Relaxed surfaces of PbNaPt6O8 (Pm-3)

Miller indices refer to the conventional cell with roughly a = 5.8 Å. A slab's termination, or an adsorbate's site, needn't be the most stable one. Unless it was free, the lattice is the bulk crystal's, which may come from another functional.

A (100) slab (4 Na, 32 O, 4 Pb and 24 Pt atoms), relaxed in PBEsol:
64
Lattice="5.7698 0 0 0 11.5396 0 0 0 26.3596" pbc="T T F"
Pb 0 0.695 7.339
Pt 1.519 8.616 8.384
Pt 4.25 8.616 8.384
O 1.365 6.71 8.579
O 4.405 6.71 8.579
O 1.323 10.567 8.571
O 4.447 10.567 8.571
Pt 2.885 0.225 8.928
O 1.373 1.524 8.967
O 4.396 1.524 8.967
Pt 2.885 5.507 9.024
O 1.466 4.182 9.093
O 4.304 4.182 9.093
Pt 0 6.914 10.061
Pt 0 10.326 10.133
Na 2.885 2.831 10.258
Pt 0 4.249 10.346
Pt 0 1.489 10.421
Na 2.885 8.617 10.648
O 1.445 7.165 11.6
O 4.325 7.165 11.6
O 1.458 10.086 11.605
O 4.312 10.086 11.605
Pt 2.885 0.018 11.756
O 1.527 1.527 11.784
O 4.243 1.527 11.784
O 1.493 4.236 11.808
O 4.276 4.236 11.808
Pt 2.885 5.709 11.752
Pb 0 5.755 13.147
Pt 1.455 8.632 13.06
Pt 4.314 8.632 13.06
Pb 0 11.525 13.212
Pt 1.455 2.863 13.299
Pt 4.314 2.863 13.299
Pt 2.885 5.788 14.603
O 1.527 7.297 14.575
O 4.243 7.297 14.575
O 1.493 10.005 14.552
O 4.276 10.005 14.552
Pt 2.885 11.479 14.607
O 1.445 1.395 14.759
O 4.325 1.395 14.759
O 1.458 4.316 14.755
O 4.312 4.316 14.755
Na 2.885 2.847 15.712
Pt 0 7.259 15.939
Pt 0 10.019 16.013
Na 2.885 8.601 16.102
Pt 0 4.557 16.227
Pt 0 1.144 16.299
O 1.466 9.952 17.267
O 4.304 9.952 17.267
Pt 2.885 11.277 17.336
Pt 2.885 5.995 17.431
O 1.373 7.293 17.393
O 4.396 7.293 17.393
O 1.365 0.94 17.781
O 4.405 0.94 17.781
O 1.323 4.797 17.788
O 4.447 4.797 17.788
Pt 1.519 2.846 17.976
Pt 4.25 2.846 17.976
Pb 0 6.465 19.02

A (100) slab (4 Na, 32 O, 4 Pb and 24 Pt atoms), relaxed in PBEsol with the first 32 atoms held:
64
Lattice="5.7698 0 0 0 11.5396 0 0 0 24.9694" pbc="T T F"
Pb 0 0 10.295
Pt 1.468 2.885 10.295
Pt 4.302 2.885 10.295
Pb 0 5.77 10.295
Pt 1.468 8.655 10.295
Pt 4.302 8.655 10.295
Pt 2.885 0 11.763
O 1.495 1.495 11.79
O 4.275 1.495 11.79
O 1.495 4.275 11.79
O 4.275 4.275 11.79
Pt 2.885 5.77 11.763
O 1.495 7.264 11.79
O 4.275 7.264 11.79
O 1.495 10.045 11.79
O 4.275 10.045 11.79
Pt 0 1.468 13.18
Na 2.885 2.885 13.18
Pt 0 4.302 13.18
Pt 0 7.237 13.18
Na 2.885 8.655 13.18
Pt 0 10.072 13.18
Pt 2.885 0 14.597
O 1.495 1.495 14.57
O 4.275 1.495 14.57
O 1.495 4.275 14.57
O 4.275 4.275 14.57
Pt 2.885 5.77 14.597
O 1.495 7.264 14.57
O 4.275 7.264 14.57
O 1.495 10.045 14.57
O 4.275 10.045 14.57
Pt 5.363 1.74 7.198
Pt 0.407 4.03 7.198
Na 2.885 2.885 7.273
Na 2.885 8.655 7.361
Pt 0.148 6.487 7.508
Pt 5.622 10.822 7.508
O 1.574 7.338 8.727
O 4.196 9.972 8.727
O 4.215 1.513 8.835
O 1.555 4.256 8.835
O 4.244 7.271 8.816
O 1.526 10.038 8.816
O 1.543 1.46 8.91
O 4.227 4.31 8.91
Pt 2.884 5.783 8.93
Pt 2.886 11.527 8.93
Pt 1.519 2.885 16.04
Pt 4.251 2.885 16.04
Pt 1.52 8.655 16.04
Pt 4.25 8.655 16.04
Pb 0.001 0 16.368
Pb -0.001 5.77 16.368
Pt 2.885 0 17.297
Pt 2.884 5.769 17.297
O 1.498 1.418 17.368
O 4.273 1.418 17.368
O 1.496 4.352 17.368
O 4.272 4.352 17.368
O 1.497 7.187 17.367
O 4.272 7.187 17.367
O 1.498 10.122 17.367
O 4.273 10.123 17.367

A (211) slab (5 Na, 40 O, 5 Pb and 30 Pt atoms), relaxed in PBEsol:
80
Lattice="8.1597 0 0 0 9.9936 0 0 0 26.6828" pbc="T T F"
O 1.893 4.122 7.664
O 6.206 9.195 7.664
Pb 3.843 9.856 8.111
Pt 0.912 5.667 8.237
Pt 7.251 0.714 8.297
Na 4.045 4.93 8.38
O 0.064 7.506 8.453
O 3.965 2.455 8.685
O 8.123 2.462 8.701
Pt 6.195 7.548 8.717
O 4.184 7.563 8.675
Pt 1.964 2.548 8.783
Pt 1.126 9.097 9.131
Pt 7.039 4.068 9.181
O 5.969 5.725 9.671
O 2.044 0.795 9.828
O 5.889 0.784 9.802
O 2.244 5.79 9.826
Pt 5.061 2.512 10.343
Pt 3.112 7.52 10.374
O 4.118 4.2 10.906
Pb 8.128 6.692 10.911
O 4.034 9.214 10.889
Na 0.011 1.654 10.998
O 0.081 4.105 11.09
Pt 2.082 4.18 11.054
Pt 6.048 9.222 11.073
O 8.052 9.247 11.11
Pt 5.098 5.85 11.52
Pt 3.025 0.806 11.571
O 1.987 2.463 12.15
O 6.201 2.475 12.101
O 2.078 7.525 12.18
O 6.01 7.552 12.213
Pt 7.187 4.147 12.768
Pt 0.996 9.171 12.776
Pt 6.102 0.822 13.33
O 8.138 0.86 13.292
Pb 4.08 3.331 13.341
O 4.106 5.932 13.33
Na 4.08 8.328 13.341
O 4.054 0.731 13.353
O 0.022 5.803 13.391
Pt 2.058 5.84 13.353
Pt 0.972 2.516 13.915
Pt 7.163 7.485 13.907
O 6.173 4.2 14.533
O 2.149 9.104 14.47
O 6.082 9.131 14.503
O 1.958 4.187 14.581
Pt 5.135 5.857 15.111
Pt 3.062 0.813 15.163
Pt 6.078 2.482 15.628
O 8.079 2.558 15.593
O 0.108 7.409 15.572
Pt 2.111 7.434 15.61
Na 8.149 5.008 15.685
O 4.042 2.462 15.776
O 4.126 7.442 15.794
Pb 0.032 9.964 15.771
Pt 3.099 4.15 16.339
Pt 5.048 9.135 16.309
O 5.916 0.873 16.856
O 2.271 5.878 16.881
O 6.115 5.868 16.855
O 2.191 0.937 17.012
Pt 1.121 2.594 17.501
Pt 7.033 7.559 17.551
Pt 6.195 4.114 17.9
O 0.037 4.2 17.982
O 4.195 4.207 17.998
Pt 1.965 9.108 17.966
O 3.975 9.093 18.008
O 8.096 9.15 18.23
Na 4.115 1.732 18.303
Pt 7.248 0.995 18.446
Pt 0.909 5.948 18.386
Pb 4.316 6.8 18.572
O 6.267 2.54 19.019
O 1.954 7.461 19.019

A (110) slab (6 Na, 48 O, 6 Pb and 36 Pt atoms), relaxed in PBEsol with the first 36 atoms held:
96
Lattice="8.1597 0 0 0 11.5396 0 0 0 27.0952" pbc="T T F"
Pt 3.078 0 11.49
Pt 1.038 2.885 11.525
Pt 3.078 5.77 11.49
Pt 1.038 8.655 11.525
O 4.08 1.495 12.454
Pt 6.12 1.468 12.528
O 4.08 4.275 12.454
Pt 6.12 4.302 12.528
Pt 6.12 7.237 12.528
O 4.08 7.264 12.454
O 4.08 10.045 12.454
Pt 6.12 10.072 12.528
O 0 1.495 12.602
O 0 4.275 12.602
O 0 7.264 12.602
O 0 10.045 12.602
Pt 3.042 2.885 13.53
Pt 3.042 8.655 13.53
Pt 1.002 0 13.565
Pt 1.002 5.77 13.565
Pb 4.08 0 14.568
O 1.966 1.495 14.568
O 6.194 1.495 14.568
Na 0 2.885 14.568
O 1.966 4.275 14.568
O 6.194 4.275 14.568
Pb 4.08 5.77 14.568
O 1.966 7.264 14.568
O 6.194 7.264 14.568
Na 0 8.655 14.568
O 1.966 10.045 14.568
O 6.194 10.045 14.568
Pt 7.158 0 15.57
Pt 5.118 2.885 15.605
Pt 7.158 5.77 15.57
Pt 5.118 8.655 15.605
Pt 6.831 11.175 7.745
Pt 5.324 9.033 7.763
O 0.086 9.839 8.122
O 8.129 1.415 8.263
O 4.13 7.304 8.333
Pt 2.017 10.111 8.261
O 3.957 10.313 8.305
Pt 2.012 1.315 8.446
O 4.039 4.459 8.434
O 3.939 1.41 8.486
O 0.135 4.163 8.484
Pt 2.124 4.27 8.545
O 0.176 7.297 8.473
Pt 2.14 7.402 8.474
Pt 7.221 2.798 9.412
Pt 4.969 5.843 9.404
Pt 4.923 0.049 9.487
Pt 7.259 8.66 9.459
Pb 8.071 5.737 10.207
Na 4.155 2.912 10.296
O 6.079 4.303 10.446
Pb 8.128 11.529 10.381
O 2.088 1.481 10.547
O 6.009 1.472 10.481
O 2.091 7.247 10.541
O 6.1 7.265 10.485
Na 4.088 8.674 10.462
O 6.028 10.061 10.513
O 2.093 4.287 10.556
O 2.102 10.054 10.557
O 0.008 1.462 16.471
O 8.148 4.29 16.466
O 0.014 7.236 16.531
Pt 1.995 1.395 16.619
Pt 1.984 4.323 16.631
Pt 2.028 7.279 16.619
Pt 2.01 10.098 16.626
O 4.084 1.505 16.736
O 4.049 4.245 16.696
O 4.081 7.293 16.701
O 4.07 10.045 16.678
O 8.15 10.17 16.68
Pt 7.183 2.851 17.538
Pt 5.162 5.748 17.536
Pt 7.114 8.625 17.524
Pt 5.235 11.521 17.538
O 6.303 1.354 18.525
O 6.183 4.308 18.528
O 6.244 7.116 18.529
O 1.956 10.133 18.541
O 6.181 10.071 18.525
O 1.713 1.334 18.58
O 2.05 7.356 18.562
Na 3.982 8.819 18.755
Na 4.382 2.75 18.851
Pt 1.304 3.251 18.94
Pt 2.252 5.602 19.201
Pb 0.137 11.258 19.275
Pb 7.599 5.609 19.746
O 2.768 3.922 20.029

A (221) slab (6 Na, 48 O, 6 Pb and 36 Pt atoms), relaxed in PBEsol with the first 35 atoms held:
96
Lattice="8.1597 0 0 4.0799 12.2396 0 0 0 27.356" pbc="T T F"
Pt 9.197 5.786 11.738
Pb 8.16 2.72 11.755
Pt 11.202 11.894 11.772
Pt 6.12 10.223 12.244
O 8.16 10.274 12.183
O 2.114 4.129 12.253
O 6.046 4.129 12.253
O 4.08 10.224 12.323
Pt 5.082 2.386 12.7
Na 4.08 5.44 12.716
Pt 3.078 8.494 12.733
O 4.08 0.655 13.11
O 8.16 0.606 13.249
Pt 2.04 0.656 13.189
O 6.046 6.751 13.18
O 10.274 6.751 13.18
Pt 7.122 5.094 13.695
Pb 8.16 8.16 13.678
Pt 9.197 11.226 13.661
O 4.08 3.474 14.107
Pt 2.04 3.424 14.167
O 8.16 3.425 14.246
O 6.046 9.569 14.176
O 10.274 9.569 14.176
Pt 5.082 7.826 14.623
Na 4.08 10.88 14.64
Pt 7.158 1.694 14.656
O 4.08 6.095 15.033
Pt 2.04 6.096 15.112
O 6.046 12.19 15.103
O 10.274 12.19 15.103
O 8.16 6.046 15.173
Pb 4.08 1.36 15.601
Pt 5.118 4.426 15.584
Pt 7.122 10.534 15.618
O 2.263 2.803 7.593
Pb 4.153 4.253 7.787
Pt 3.058 1.097 8.194
O 2.191 5.434 8.442
O 3.929 11.781 8.456
O 8.158 11.672 8.555
Pt 10.14 11.888 8.612
Na 8.323 6.88 8.77
Pt 9.329 3.784 8.919
Pb 4.149 9.398 9.094
Pt 7.313 9.97 9.136
O 8.201 2.145 9.183
Pt 6.216 2.251 9.204
O 4.227 2.34 9.303
O 10.229 8.13 9.409
O 6.355 8.241 9.388
Pt 0.948 0.437 9.824
Pt 3.073 6.478 9.903
O 4.154 4.798 10.222
Pt 6.184 4.841 10.151
O 8.194 4.933 10.163
O 10.38 10.752 10.342
O 5.847 10.871 10.338
Pt 3.168 3.115 10.835
Pt 9.247 9.15 10.811
Na 4.103 0.048 10.859
Pt 6.165 7.503 11.232
O 8.191 7.451 11.207
O 4.12 7.623 11.215
O 2.175 1.349 11.268
O 6.069 1.301 11.332
O 6.152 2.774 16.018
O 1.932 2.734 16.084
Pt 10.162 8.805 16.121
O 8.132 8.867 16.144
O 4.046 8.71 16.157
Pt 0.923 0.965 16.531
Na 8.147 4.022 16.491
Pt 7.078 7.176 16.548
O 2.317 5.463 17.023
O 5.942 5.573 17.01
O 4.027 11.512 16.991
O 8.167 11.44 17.14
Pt 10.2 11.507 17.145
Pt 5.124 9.902 17.448
Pt 3.158 3.661 17.512
O 8.015 1.991 17.84
O 6.101 8.216 17.94
O 9.961 8.053 17.96
Pt 6.07 1.84 18.105
O 4.083 1.923 18.101
Pt 9.01 6.313 18.223
Pb 4.024 6.98 18.306
Pt 2.933 0.285 18.462
Na 8.052 9.436 18.595
Pt 6.194 4.46 18.724
O 8.19 4.585 18.781
O 6.153 10.834 18.813
O 4.244 4.582 18.874
Pt 1.07 2.876 19.138
O 2.03 1.371 19.734
